Relaxed structures from a DFT study of C on Si's site at the single Shockley stacking fault (3,1) on (0001) in SiC (P63mc); 4H polytype

They can include metastable forms, forms that only their symmetry keeps from distorting, and reference structures, such as a clean host or a free molecule. Many lattices were held, and may come from another functional. Learned potentials proposed many of the starting structures, and made any amorphous part.

A periodic cell with the fault and a point defect at one site (145 C and 143 Si atoms), relaxed in r2SCAN:
288
Lattice="9.2277 -5.3276 0 0 10.6552 0 -1.538 -0.8879 30.2142" pbc="T T T"
Si 4.616 -2.663 0.001
Si 7.692 -2.663 0.001
Si 0.002 0 0.001
Si 3.078 0 0.001
Si 6.154 0 0.001
Si 1.54 2.664 0.001
Si 4.616 2.664 0.001
Si 7.692 2.664 0.001
Si 0.002 5.328 0
Si 3.078 5.328 0.001
Si 6.154 5.328 0.001
Si 1.54 7.992 0.001
C 4.616 -2.664 1.896
C 7.692 -2.664 1.896
C 0.002 0 1.896
C 3.078 0 1.896
C 6.154 0 1.896
C 1.54 2.664 1.896
C 4.616 2.664 1.896
C 7.692 2.664 1.896
C 0.002 5.328 1.896
C 3.078 5.328 1.896
C 6.154 5.328 1.896
C 1.54 7.992 1.896
Si 7.691 -4.44 2.521
Si 3.078 -1.776 2.521
Si 6.154 -1.776 2.522
Si 1.54 0.888 2.521
Si 4.616 0.888 2.521
Si 7.692 0.888 2.521
Si 0.002 3.552 2.521
Si 3.078 3.552 2.521
Si 6.154 3.552 2.521
Si 1.54 6.216 2.522
Si 4.616 6.216 2.522
Si 0.002 8.879 2.522
C 7.691 -4.44 4.411
C 3.077 -1.776 4.41
C 6.153 -1.776 4.411
C 1.539 0.888 4.41
C 4.615 0.888 4.41
C 7.692 0.888 4.411
C 0.001 3.552 4.41
C 3.077 3.552 4.41
C 6.153 3.552 4.41
C 1.539 6.216 4.411
C 4.616 6.216 4.411
C 0.001 8.879 4.411
Si 6.153 -3.552 5.045
Si 1.539 -0.888 5.042
Si 4.615 -0.888 5.042
Si 7.691 -0.888 5.043
Si 0.001 1.776 5.042
Si 3.077 1.776 5.041
Si 6.153 1.776 5.042
Si 1.539 4.44 5.042
Si 4.615 4.44 5.042
Si 7.691 4.44 5.043
Si 0.001 7.103 5.045
Si 3.077 7.103 5.043
C 6.152 -3.552 6.942
C 1.539 -0.889 6.937
C 4.614 -0.889 6.937
C 7.69 -0.888 6.938
C 0.001 1.775 6.937
C 3.077 1.775 6.935
C 6.152 1.775 6.936
C 1.538 4.439 6.937
C 4.615 4.439 6.937
C 7.691 4.44 6.938
C 0.001 7.103 6.942
C 3.076 7.102 6.938
Si 7.692 -4.44 7.565
Si 3.077 -1.777 7.561
Si 6.152 -1.775 7.565
Si 1.539 0.887 7.56
Si 4.614 0.888 7.56
Si 7.688 0.887 7.565
Si 0 3.551 7.561
Si 3.077 3.551 7.56
Si 6.153 3.551 7.561
Si 1.54 6.213 7.565
Si 4.613 6.213 7.565
Si 0.001 8.881 7.565
C 3.076 -1.777 9.45
C 1.541 0.889 9.447
C 4.612 0.889 9.447
C 3.076 3.548 9.447
C 0 3.551 9.45
C 6.153 3.552 9.45
C 7.694 -4.44 9.456
C 6.15 -1.773 9.456
C 7.686 0.887 9.456
C 1.54 6.211 9.456
C 4.612 6.211 9.456
C 0.003 8.882 9.455
Si 4.613 -2.667 10.082
Si 7.689 -2.662 10.082
Si 0.011 0.005 10.092
Si 3.076 0 10.079
Si 6.142 0.005 10.092
Si 1.539 2.663 10.079
Si 4.614 2.663 10.079
Si 7.692 2.666 10.082
Si -0.002 5.327 10.082
Si 3.076 5.315 10.093
Si 6.155 5.327 10.082
Si 1.54 7.988 10.082
C 4.611 -2.671 11.975
C 7.685 -2.659 11.975
C 0.022 0.012 11.999
C 3.076 -0.003 11.97
C 6.13 0.012 11.999
C 1.536 2.664 11.97
C 4.615 2.664 11.97
C 7.694 2.669 11.975
C -0.007 5.328 11.975
C 3.076 5.302 12
C 6.159 5.328 11.975
C 1.541 7.985 11.975
Si 7.698 -4.435 12.599
Si 3.076 -1.779 12.595
Si 6.143 -1.772 12.599
Si 1.574 0.908 12.627
Si 4.578 0.908 12.627
Si 7.681 0.893 12.599
Si 3.076 3.51 12.628
Si -0.002 3.553 12.596
Si 6.154 3.553 12.595
Si 1.538 6.205 12.599
Si 4.614 6.205 12.599
Si 0.009 8.883 12.599
C 7.719 -4.431 14.483
C 3.076 -1.785 14.481
C 6.129 -1.755 14.483
C 7.66 0.897 14.483
C 1.703 0.983 14.547
C 4.449 0.983 14.547
C 3.076 3.361 14.547
C -0.008 3.556 14.481
C 6.159 3.556 14.481
C 1.545 6.185 14.483
C 4.607 6.185 14.483
C 0.022 8.901 14.483
Si 6.152 -3.552 15.107
Si 1.574 -0.854 15.111
Si 4.578 -0.854 15.112
Si 7.681 -0.883 15.104
Si 0.047 1.79 15.111
C 3.076 1.775 15.105
Si 6.104 1.79 15.112
Si 1.55 4.391 15.111
Si 4.602 4.391 15.112
Si 7.698 4.445 15.104
Si 0 7.103 15.107
Si 3.076 7.093 15.104
C 3.075 1.776 16.787
C 6.151 -3.552 16.99
C 1.537 -0.89 16.989
C 4.613 -0.889 16.989
C 7.688 -0.887 16.988
C -0.002 1.777 16.989
C 6.153 1.777 16.989
C 1.536 4.44 16.989
C 4.615 4.44 16.989
C 7.69 4.44 16.988
C 0 7.103 16.99
C 3.075 7.102 16.988
Si 4.612 -2.664 17.616
Si 7.689 -2.662 17.616
Si 0 0 17.615
Si 3.075 0.018 17.568
Si 6.15 0 17.615
Si 1.553 2.654 17.568
Si 4.597 2.654 17.568
Si 7.688 2.665 17.616
Si -0.002 5.326 17.616
Si 3.075 5.326 17.615
Si 6.152 5.326 17.616
Si 1.539 7.991 17.616
C 4.612 -2.663 19.507
C 7.69 -2.665 19.507
C -0.003 -0.001 19.505
C 3.074 0.015 19.477
C 6.152 -0.001 19.505
C 1.55 2.655 19.477
C 4.598 2.655 19.477
C 7.687 2.663 19.507
C 0 5.326 19.507
C 3.075 5.329 19.504
C 6.15 5.326 19.507
C 1.537 7.992 19.507
Si 6.15 -3.552 20.136
Si 1.54 -0.883 20.124
Si 4.61 -0.883 20.124
Si 7.689 -0.889 20.136
Si 0.004 1.775 20.124
Si 3.074 1.775 20.129
Si 6.144 1.775 20.124
Si 1.54 4.434 20.124
Si 4.609 4.434 20.124
Si 7.688 4.439 20.136
Si -0.001 7.103 20.136
Si 3.075 7.104 20.136
C 6.151 -3.552 22.029
C 1.54 -0.887 22.022
C 4.609 -0.887 22.022
C 7.687 -0.888 22.028
C 0.002 1.778 22.021
C 3.075 1.776 22.024
C 6.148 1.777 22.022
C 1.536 4.436 22.022
C 4.613 4.436 22.022
C 7.69 4.44 22.028
C -0.001 7.103 22.029
C 3.075 7.102 22.028
Si 0.001 0.001 22.649
Si 6.148 0.001 22.649
Si 3.075 5.325 22.649
Si 4.612 -2.663 22.651
Si 7.69 -2.664 22.651
Si 3.075 0.001 22.651
Si 1.538 2.663 22.651
Si 4.612 2.663 22.651
Si 7.687 2.664 22.651
Si -0.001 5.326 22.651
Si 6.15 5.326 22.651
Si 1.538 7.992 22.651
C 4.613 -2.663 24.54
C 7.69 -2.664 24.54
C 0.001 0 24.539
C 3.076 0 24.54
C 6.151 0 24.539
C 1.538 2.664 24.54
C 4.613 2.664 24.54
C 7.689 2.663 24.54
C 0 5.327 24.54
C 3.076 5.327 24.539
C 6.151 5.327 24.54
C 1.538 7.992 24.54
Si 7.69 -4.44 25.172
Si 3.076 -1.775 25.173
Si 6.152 -1.776 25.172
Si 1.538 0.888 25.173
Si 4.614 0.888 25.173
Si 7.69 0.888 25.172
Si 0.001 3.552 25.173
Si 3.076 3.552 25.173
Si 6.151 3.552 25.173
Si 1.538 6.216 25.172
Si 4.614 6.216 25.172
Si 0 8.88 25.172
C 7.691 -4.44 27.068
C 3.077 -1.775 27.068
C 6.153 -1.776 27.068
C 1.539 0.888 27.068
C 4.615 0.888 27.068
C 7.691 0.888 27.068
C 0.001 3.552 27.068
C 3.077 3.552 27.068
C 6.153 3.552 27.068
C 1.539 6.216 27.068
C 4.615 6.216 27.068
C 0.001 8.88 27.068
Si 4.615 -2.663 27.693
Si 7.691 -2.664 27.693
Si 0.001 0 27.693
Si 3.077 0 27.694
Si 6.153 0 27.693
Si 1.539 2.664 27.693
Si 4.615 2.664 27.694
Si 7.691 2.664 27.693
Si 0.001 5.328 27.693
Si 3.077 5.328 27.693
Si 6.153 5.328 27.693
Si 1.539 7.992 27.693
C 4.616 -2.663 29.583
C 7.692 -2.663 29.583
C 0.002 0 29.583
C 3.078 0 29.583
C 6.154 0 29.583
C 1.54 2.664 29.583
C 4.616 2.664 29.583
C 7.692 2.664 29.583
C 0.002 5.328 29.583
C 3.078 5.328 29.583
C 6.154 5.328 29.583
C 1.54 7.992 29.583

A periodic cell with the fault and a point defect at one site (145 C and 143 Si atoms), relaxed in r2SCAN:
288
Lattice="9.2277 -5.3276 0 0 10.6552 0 -1.538 -0.8879 30.2142" pbc="T T T"
Si 4.615 -2.664 -0.003
Si 7.691 -2.664 -0.003
Si 0.001 0 -0.002
Si 3.077 0 -0.002
Si 1.539 2.664 -0.002
Si 4.615 2.664 -0.003
Si 7.691 2.664 -0.003
Si 0.001 5.328 -0.003
Si 3.077 5.328 -0.003
Si 6.153 5.328 -0.003
Si 1.539 7.992 -0.003
C 4.615 -2.664 1.893
C 7.691 -2.664 1.893
C 0.001 0 1.893
C 3.077 0 1.893
C 6.153 0 1.893
C 1.539 2.664 1.893
C 4.615 2.664 1.893
C 7.691 2.664 1.893
C 0.001 5.328 1.893
C 3.077 5.328 1.893
C 6.153 5.328 1.893
C 1.539 7.992 1.893
Si 7.691 -4.44 2.518
Si 3.077 -1.776 2.518
Si 6.153 -1.776 2.518
Si 1.539 0.888 2.518
Si 4.615 0.888 2.518
Si 7.691 0.888 2.518
Si 0.001 3.552 2.518
Si 3.077 3.552 2.518
Si 6.153 3.552 2.518
Si 1.539 6.216 2.518
Si 4.615 6.216 2.518
Si 0.001 8.879 2.518
C 7.691 -4.44 4.407
C 3.077 -1.776 4.407
C 6.153 -1.776 4.407
C 1.539 0.888 4.407
C 4.615 0.888 4.407
C 7.691 0.888 4.407
C 0.001 3.552 4.407
C 3.077 3.552 4.407
C 6.153 3.552 4.407
C 1.539 6.215 4.407
C 4.615 6.216 4.407
C 0.001 8.879 4.407
Si 6.153 -3.552 5.038
Si 1.539 -0.888 5.038
Si 4.615 -0.888 5.039
Si 7.691 -0.888 5.039
Si 0.001 1.776 5.038
Si 3.077 1.776 5.038
Si 6.153 1.776 5.039
Si 1.539 4.439 5.039
Si 4.615 4.44 5.039
Si 7.691 4.44 5.038
Si 0.001 7.103 5.038
Si 3.077 7.103 5.039
C 6.152 -3.552 6.934
C 1.538 -0.888 6.934
C 4.614 -0.888 6.934
C 7.69 -0.889 6.934
C 0 1.775 6.934
C 3.076 1.775 6.934
C 6.152 1.775 6.934
C 1.538 4.439 6.934
C 4.614 4.439 6.934
C 7.69 4.439 6.934
C 0 7.103 6.934
C 3.076 7.103 6.934
Si 7.69 -4.44 7.558
Si 3.076 -1.776 7.559
Si 6.152 -1.777 7.559
Si 1.538 0.887 7.558
Si 4.614 0.888 7.559
Si 7.691 0.887 7.559
Si 0 3.551 7.559
Si 3.077 3.551 7.559
Si 6.152 3.551 7.559
Si 1.538 6.215 7.559
Si 4.614 6.216 7.559
Si 0 8.879 7.558
C 7.69 -4.44 9.447
C 3.075 -1.776 9.447
C 6.151 -1.777 9.449
C 1.538 0.887 9.447
C 4.614 0.889 9.449
C 7.691 0.886 9.449
C 0 3.55 9.447
C 3.077 3.551 9.449
C 6.153 3.552 9.447
C 1.537 6.214 9.449
C 4.614 6.216 9.449
C 0 8.878 9.447
Si 4.611 -2.663 10.082
Si 7.69 -2.664 10.08
Si 0 -0.001 10.078
Si 3.076 0 10.08
Si 6.152 -0.001 10.079
Si 1.539 2.663 10.08
Si 4.617 2.665 10.082
Si 7.69 2.663 10.08
Si 0 5.324 10.082
Si 3.076 5.327 10.079
Si 6.152 5.327 10.08
Si 1.538 7.991 10.08
C 4.607 -2.661 11.98
C 7.688 -2.665 11.975
C 0 -0.001 11.972
C 3.077 0.001 11.975
C 6.152 -0.001 11.972
C 1.54 2.662 11.975
C 4.621 2.667 11.98
C 7.692 2.662 11.975
C 0 5.319 11.98
C 3.076 5.327 11.972
C 6.152 5.329 11.975
C 1.537 7.989 11.975
Si 7.69 -4.44 12.597
Si 3.066 -1.771 12.609
Si 6.149 -1.775 12.598
Si 1.538 0.887 12.597
Si 4.617 0.889 12.599
Si 7.691 0.884 12.598
Si 0.001 3.539 12.609
Si 3.079 3.552 12.598
Si 6.162 3.557 12.609
Si 1.538 6.211 12.598
Si 4.612 6.217 12.598
Si 0 8.879 12.597
C 7.688 -4.439 14.482
C 3.056 -1.765 14.51
C 6.146 -1.775 14.486
C 1.54 0.888 14.482
C 4.619 0.892 14.486
C 7.692 0.88 14.486
C 0 3.527 14.51
C 3.083 3.553 14.486
C 6.173 3.563 14.51
C 1.537 6.208 14.486
C 4.609 6.219 14.486
C 0.001 8.876 14.482
Si 6.149 -3.551 15.107
Si 1.504 -0.869 15.139
Si 4.606 -0.884 15.113
Si 7.69 -0.899 15.113
Si 0.001 1.735 15.139
Si 3.079 1.776 15.107
Si 6.161 1.78 15.113
Si 1.539 4.429 15.113
Si 4.623 4.444 15.113
Si 7.725 4.459 15.14
Si 0 7.099 15.107
Si 3.068 7.107 15.113
C 6.142 -3.547 16.991
C 4.584 -0.88 16.997
C 7.697 -0.92 16.997
C 3.086 1.78 16.992
C 6.176 1.797 16.997
C 1.531 4.407 16.997
C 4.645 4.448 16.997
C 0 7.091 16.991
C 3.052 7.124 16.997
C 1.373 -0.794 17.058
C 0 1.583 17.058
C 7.857 4.534 17.058
Si 4.603 -2.659 17.623
Si 7.697 -2.716 17.629
C 0.001 -0.001 17.614
Si 3.028 0.017 17.629
Si 6.152 -0.001 17.626
Si 1.531 2.611 17.63
Si 4.625 2.669 17.623
Si 7.73 2.695 17.629
Si 0 5.314 17.623
Si 3.076 5.326 17.626
Si 6.2 5.345 17.629
Si 1.498 8.022 17.629
C 0 -0.001 19.313
C 4.611 -2.664 19.512
C 7.684 -2.666 19.512
C 3.078 0.004 19.512
C 6.152 -0.001 19.513
C 1.543 2.661 19.512
C 4.616 2.664 19.512
C 7.694 2.658 19.512
C 0 5.323 19.512
C 3.076 5.326 19.514
C 6.15 5.331 19.512
C 1.534 7.986 19.512
Si 6.149 -3.552 20.141
Si 1.523 -0.881 20.087
Si 4.612 -0.888 20.138
Si 7.69 -0.892 20.138
Si 0 1.757 20.087
Si 3.078 1.776 20.141
Si 6.154 1.776 20.138
Si 1.538 4.436 20.138
Si 4.616 4.439 20.138
Si 7.705 4.447 20.087
Si 0 7.099 20.141
Si 3.074 7.103 20.138
C 6.148 -3.552 22.03
C 1.524 -0.882 21.998
C 4.611 -0.889 22.029
C 7.689 -0.892 22.029
C -0.001 1.759 21.998
C 3.078 1.776 22.03
C 6.153 1.776 22.029
C 1.537 4.436 22.029
C 4.615 4.439 22.029
C 7.702 4.446 21.998
C -0.001 7.098 22.03
C 3.073 7.103 22.029
Si 7.692 -2.671 22.642
Si 0 -0.002 22.644
Si 3.069 -0.001 22.642
Si 1.535 2.656 22.642
Si 7.693 2.667 22.643
Si 6.157 5.326 22.642
Si 1.534 7.995 22.642
Si 4.611 -2.664 22.654
Si 6.151 -0.002 22.653
Si 4.615 2.663 22.654
Si -0.001 5.324 22.654
Si 3.075 5.326 22.653
C 4.614 -2.665 24.541
C 7.693 -2.667 24.534
C 0 -0.001 24.534
C 3.072 -0.003 24.534
C 6.151 -0.001 24.54
C 1.534 2.66 24.534
C 4.613 2.662 24.541
C 7.69 2.667 24.534
C 0 5.327 24.541
C 3.076 5.326 24.54
C 6.155 5.325 24.534
C 1.538 7.994 24.534
Si 7.691 -4.442 25.168
Si 3.075 -1.777 25.17
Si 6.154 -1.778 25.169
Si 1.537 0.886 25.168
Si 4.612 0.886 25.169
Si 7.69 0.889 25.169
Si 3.074 3.55 25.169
Si 0 3.55 25.17
Si 6.152 3.551 25.17
Si 1.538 6.217 25.169
Si 4.616 6.213 25.169
Si 0 8.88 25.168
C 7.691 -4.44 27.065
C 3.076 -1.776 27.065
C 6.154 -1.777 27.065
C 1.538 0.887 27.064
C 4.613 0.887 27.065
C 7.69 0.889 27.065
C 0.001 3.551 27.065
C 3.075 3.551 27.065
C 6.152 3.551 27.065
C 1.539 6.217 27.065
C 4.616 6.214 27.065
C 0.001 8.879 27.065
Si 4.615 -2.665 27.689
Si 7.691 -2.665 27.69
Si 0.001 0 27.69
Si 3.076 -0.001 27.69
Si 6.153 0 27.689
Si 1.538 2.663 27.69
Si 4.614 2.663 27.689
Si 7.69 2.664 27.691
Si 0.001 5.328 27.689
Si 3.077 5.327 27.689
Si 6.153 5.327 27.69
Si 1.539 7.992 27.69
C 4.615 -2.664 29.579
C 7.691 -2.664 29.58
C 0.001 0 29.58
C 3.077 0 29.58
C 6.153 0 29.579
C 1.539 2.664 29.58
C 4.615 2.664 29.579
C 7.691 2.664 29.58
C 0.001 5.328 29.579
C 3.077 5.328 29.579
C 6.153 5.328 29.58
C 1.539 7.992 29.58
Si 4.615 -0.888 30.211

A periodic cell with the fault and a point defect at one site (145 C and 143 Si atoms), relaxed in r2SCAN:
288
Lattice="9.2277 -5.3276 0 0 10.6552 0 -1.538 -0.8879 30.2142" pbc="T T T"
Si 4.615 -2.663 0.004
Si 7.691 -2.663 0.003
Si 0.001 0.001 0.003
Si 3.077 0.001 0.003
Si 6.153 0 0.004
Si 1.539 2.665 0.003
Si 4.615 2.664 0.004
Si 7.691 2.664 0.004
Si 0.001 5.328 0.004
Si 3.077 5.329 0.004
Si 6.153 5.328 0.004
Si 1.539 7.992 0.003
C 4.615 -2.663 1.9
C 7.691 -2.663 1.899
C 0.001 0.001 1.898
C 3.077 0.001 1.898
C 6.153 0 1.9
C 1.539 2.665 1.898
C 4.615 2.664 1.899
C 7.69 2.664 1.9
C 0.001 5.329 1.9
C 3.077 5.329 1.9
C 6.152 5.328 1.9
C 1.539 7.992 1.899
Si 7.69 -4.439 2.523
Si 3.077 -1.775 2.523
Si 6.153 -1.776 2.525
Si 1.539 0.889 2.522
Si 4.615 0.888 2.524
Si 7.691 0.889 2.526
Si 0.001 3.553 2.523
Si 3.077 3.553 2.524
Si 6.152 3.552 2.525
Si 1.539 6.217 2.525
Si 4.615 6.216 2.525
Si 0.001 8.88 2.523
C 7.69 -4.44 4.412
C 3.077 -1.775 4.412
C 6.153 -1.776 4.415
C 1.538 0.888 4.411
C 4.615 0.888 4.412
C 7.69 0.888 4.416
C 0.001 3.553 4.412
C 3.076 3.553 4.412
C 6.152 3.552 4.416
C 1.539 6.217 4.416
C 4.615 6.216 4.416
C 0 8.88 4.412
Si 6.153 -3.553 5.047
Si 1.538 -0.889 5.042
Si 4.614 -0.888 5.045
Si 7.692 -0.888 5.047
Si 0 1.777 5.042
Si 3.077 1.776 5.042
Si 6.151 1.775 5.047
Si 1.538 4.44 5.045
Si 4.613 4.439 5.047
Si 7.69 4.44 5.045
Si 0 7.105 5.047
Si 3.077 7.105 5.047
C 6.154 -3.554 6.944
C 1.538 -0.888 6.935
C 4.613 -0.888 6.941
C 7.693 -0.89 6.944
C -0.001 1.776 6.935
C 3.075 1.776 6.935
C 6.148 1.773 6.944
C 1.538 4.439 6.941
C 4.61 4.438 6.944
C 7.69 4.439 6.941
C -0.001 7.107 6.944
C 3.076 7.107 6.944
Si 1.537 0.888 7.55
Si 7.695 -4.442 7.569
Si 3.074 -1.77 7.569
Si 6.152 -1.777 7.564
Si 4.607 0.886 7.569
Si 7.689 0.888 7.567
Si 0.004 3.547 7.569
Si 3.071 3.547 7.569
Si 6.15 3.551 7.564
Si 1.538 6.216 7.564
Si 4.613 6.215 7.567
Si 0.001 8.885 7.569
C 6.15 -1.776 9.449
C 1.537 0.887 9.423
C 6.152 3.552 9.45
C 1.538 6.214 9.449
C 7.703 -4.442 9.463
C 3.071 -1.764 9.463
C 4.6 0.885 9.463
C 7.689 0.887 9.456
C 0.008 3.541 9.463
C 3.067 3.541 9.463
C 4.613 6.215 9.456
C 0.004 8.891 9.463
Si 4.608 -2.658 10.079
Si 7.688 -2.663 10.083
Si 0.035 0.02 10.107
Si 3.04 0.02 10.107
Si 6.143 0.001 10.079
Si 1.538 2.622 10.107
Si 4.615 2.664 10.083
Si 7.695 2.67 10.079
Si 0.003 5.319 10.079
Si 3.072 5.319 10.079
Si 6.16 5.329 10.079
Si 1.538 7.989 10.083
C 7.68 -2.659 11.972
C 4.591 -2.64 11.97
C 6.119 0.007 11.97
C 0.17 0.098 12.034
C 2.906 0.097 12.034
C 1.538 2.467 12.034
C 4.623 2.669 11.972
C 7.712 2.687 11.97
C 0.009 5.295 11.97
C 3.066 5.295 11.97
C 6.183 5.335 11.97
C 1.538 7.98 11.972
Si 7.738 -4.426 12.598
Si 6.142 -1.771 12.593
Si 3.039 -1.742 12.598
C 1.538 0.887 12.596
Si 4.565 0.902 12.598
Si 7.689 0.887 12.589
Si 0.011 3.502 12.598
Si 3.064 3.502 12.598
Si 6.161 3.556 12.593
Si 1.538 6.204 12.593
Si 4.613 6.215 12.589
Si 0.036 8.914 12.598
C 1.538 0.887 14.273
C 7.689 -4.44 14.476
C 3.076 -1.777 14.476
C 6.15 -1.775 14.477
C 4.614 0.888 14.476
C 7.69 0.888 14.473
C -0.001 3.552 14.476
C 3.076 3.552 14.476
C 6.154 3.552 14.477
C 1.538 6.213 14.477
C 4.614 6.215 14.473
C 0 8.878 14.476
Si 1.538 -0.871 15.05
Si 0.015 1.767 15.05
Si 3.06 1.766 15.05
Si 6.152 -3.552 15.097
Si 4.612 -0.888 15.099
Si 7.69 -0.889 15.097
Si 6.151 1.775 15.097
Si 1.538 4.437 15.099
Si 4.614 4.439 15.097
Si 7.691 4.44 15.099
Si 0 7.103 15.097
Si 3.075 7.103 15.097
C 6.152 -3.554 16.983
C 1.537 -0.872 16.953
C 4.613 -0.889 16.985
C 7.691 -0.889 16.983
C 0.014 1.767 16.953
C 3.06 1.766 16.953
C 6.15 1.773 16.983
C 1.537 4.439 16.985
C 4.611 4.439 16.983
C 7.689 4.439 16.985
C -0.002 7.104 16.983
C 3.076 7.104 16.983
Si 4.615 -2.664 17.614
Si 7.697 -2.669 17.599
Si 0.002 0.001 17.603
Si 3.073 0 17.604
Si 6.151 -0.002 17.614
Si 1.537 2.66 17.604
Si 4.605 2.658 17.599
Si 7.687 2.663 17.614
Si 0.001 5.328 17.614
Si 3.074 5.328 17.614
Si 6.151 5.325 17.614
Si 1.537 8 17.599
C 4.614 -2.665 19.506
C 7.694 -2.667 19.497
C 0 0 19.5
C 3.074 -0.001 19.5
C 6.151 -0.002 19.506
C 1.537 2.662 19.5
C 4.608 2.66 19.497
C 7.687 2.663 19.506
C 0 5.328 19.506
C 3.074 5.328 19.506
C 6.15 5.325 19.506
C 1.537 7.996 19.497
Si 6.153 -3.553 20.132
Si 1.537 -0.887 20.133
Si 4.612 -0.889 20.134
Si 7.69 -0.89 20.133
Si 0 1.774 20.133
Si 3.073 1.774 20.133
Si 6.148 1.774 20.133
Si 1.537 4.438 20.134
Si 4.611 4.437 20.133
Si 7.689 4.439 20.134
Si 0 7.105 20.133
Si 3.074 7.104 20.133
C 6.152 -3.552 22.028
C 1.537 -0.888 22.028
C 4.612 -0.888 22.028
C 7.689 -0.89 22.028
C 0 1.775 22.028
C 3.075 1.775 22.028
C 6.15 1.776 22.028
C 1.537 4.438 22.028
C 4.613 4.438 22.028
C 7.69 4.439 22.028
C 0 7.103 22.028
C 3.074 7.103 22.028
Si 4.613 -2.664 22.653
Si 7.689 -2.665 22.654
Si -0.001 -0.001 22.654
Si 3.075 0 22.654
Si 6.151 -0.001 22.653
Si 1.537 2.663 22.654
Si 4.613 2.663 22.654
Si 7.689 2.663 22.653
Si -0.001 5.327 22.653
Si 3.075 5.327 22.653
Si 6.151 5.327 22.653
Si 1.537 7.991 22.654
C 4.614 -2.664 24.543
C 7.69 -2.664 24.543
C 0 0 24.543
C 3.076 0 24.543
C 6.152 0 24.543
C 1.538 2.664 24.543
C 4.614 2.664 24.543
C 7.69 2.664 24.543
C 0 5.328 24.543
C 3.076 5.328 24.543
C 6.152 5.328 24.543
C 1.538 7.991 24.543
Si 7.69 -4.44 25.175
Si 3.076 -1.776 25.175
Si 6.152 -1.776 25.175
Si 1.538 0.888 25.176
Si 4.614 0.888 25.175
Si 7.69 0.888 25.175
Si 0 3.552 25.175
Si 3.076 3.552 25.175
Si 6.152 3.552 25.175
Si 1.538 6.216 25.175
Si 4.614 6.216 25.175
Si 0 8.879 25.175
C 7.69 -4.439 27.071
C 3.076 -1.776 27.071
C 6.152 -1.776 27.071
C 1.538 0.888 27.071
C 4.614 0.888 27.071
C 7.69 0.888 27.071
C 0.001 3.552 27.071
C 3.076 3.552 27.071
C 6.152 3.552 27.071
C 1.538 6.216 27.071
C 4.614 6.216 27.071
C 0 8.879 27.071
Si 4.614 -2.663 27.696
Si 7.69 -2.663 27.696
Si 0.001 0 27.696
Si 3.077 0 27.696
Si 6.152 0 27.696
Si 1.539 2.664 27.696
Si 4.614 2.664 27.696
Si 7.69 2.664 27.696
Si 0.001 5.328 27.696
Si 3.077 5.328 27.696
Si 6.152 5.328 27.696
Si 1.539 7.992 27.696
C 4.615 -2.663 29.586
C 7.691 -2.663 29.586
C 0.001 0.001 29.585
C 3.077 0.001 29.586
C 6.153 0.001 29.586
C 1.539 2.665 29.586
C 4.615 2.664 29.586
C 7.691 2.664 29.586
C 0.001 5.328 29.586
C 3.077 5.328 29.586
C 6.153 5.328 29.586
C 1.539 7.992 29.586
